Relaxed crystal structures

LiCu2AsSe4 (I-4), relaxed in HSE06:
{"group": "I-4", "cell": {"a": 5.612, "c": 11.246}, "sites": [["Cu", "2a", 0, 0, 0], ["Cu", "2c", 0, 0.5, 0.25], ["Li", "2b", 0, 0, 0.5], ["As", "2d", 0, 0.5, 0.75], ["Se", "8g", 0.2365, 0.2524, 0.8725]]}

LiCu2AsS4 (I-4), relaxed in HSE06:
{"group": "I-4", "cell": {"a": 5.311, "c": 10.707}, "sites": [["Cu", "2a", 0, 0, 0], ["Cu", "2c", 0, 0.5, 0.25], ["Li", "2b", 0, 0, 0.5], ["As", "2d", 0, 0.5, 0.75], ["S", "8g", 0.2324, 0.2567, 0.8698]]}

BaAgCuSiS4 (I-4), relaxed in HSE06:
{"group": "I-4", "cell": {"a": 6.537, "c": 8.263}, "sites": [["Ba", "2a", 0, 0, 0], ["Si", "2b", 0, 0, 0.5], ["Cu", "2c", 0, 0.5, 0.25], ["Ag", "2d", 0, 0.5, 0.75], ["S", "8g", 0.1715, 0.2018, 0.3504]]}

BaAgCuGeS4 (I-4), relaxed in HSE06:
{"group": "I-4", "cell": {"a": 6.601, "c": 8.348}, "sites": [["Ba", "2a", 0, 0, 0], ["Ge", "2b", 0, 0, 0.5], ["Cu", "2c", 0, 0.5, 0.25], ["Ag", "2d", 0, 0.5, 0.75], ["S", "8g", 0.1769, 0.207, 0.3445]]}

AgCu2AsS4 (I-4), relaxed in HSE06:
{"group": "I-4", "cell": {"a": 5.389, "c": 10.962}, "sites": [["Cu", "2a", 0, 0, 0], ["Cu", "2c", 0, 0.5, 0.25], ["Ag", "2b", 0, 0, 0.5], ["As", "2d", 0, 0.5, 0.75], ["S", "8g", 0.221, 0.246, 0.865]]}

AgCu2SbS4 (I-4), relaxed in HSE06:
{"group": "I-4", "cell": {"a": 5.501, "c": 11.202}, "sites": [["Cu", "2a", 0, 0, 0], ["Cu", "2c", 0, 0.5, 0.25], ["Ag", "2b", 0, 0, 0.5], ["Sb", "2d", 0, 0.5, 0.75], ["S", "8g", 0.2351, 0.2313, 0.8704]]}

SrAgCuSiSe4 (I-4), relaxed in HSE06:
{"group": "I-4", "cell": {"a": 6.836, "c": 8.272}, "sites": [["Sr", "2a", 0, 0, 0], ["Si", "2b", 0, 0, 0.5], ["Cu", "2c", 0, 0.5, 0.25], ["Ag", "2d", 0, 0.5, 0.75], ["Se", "8g", 0.1803, 0.2062, 0.3443]]}
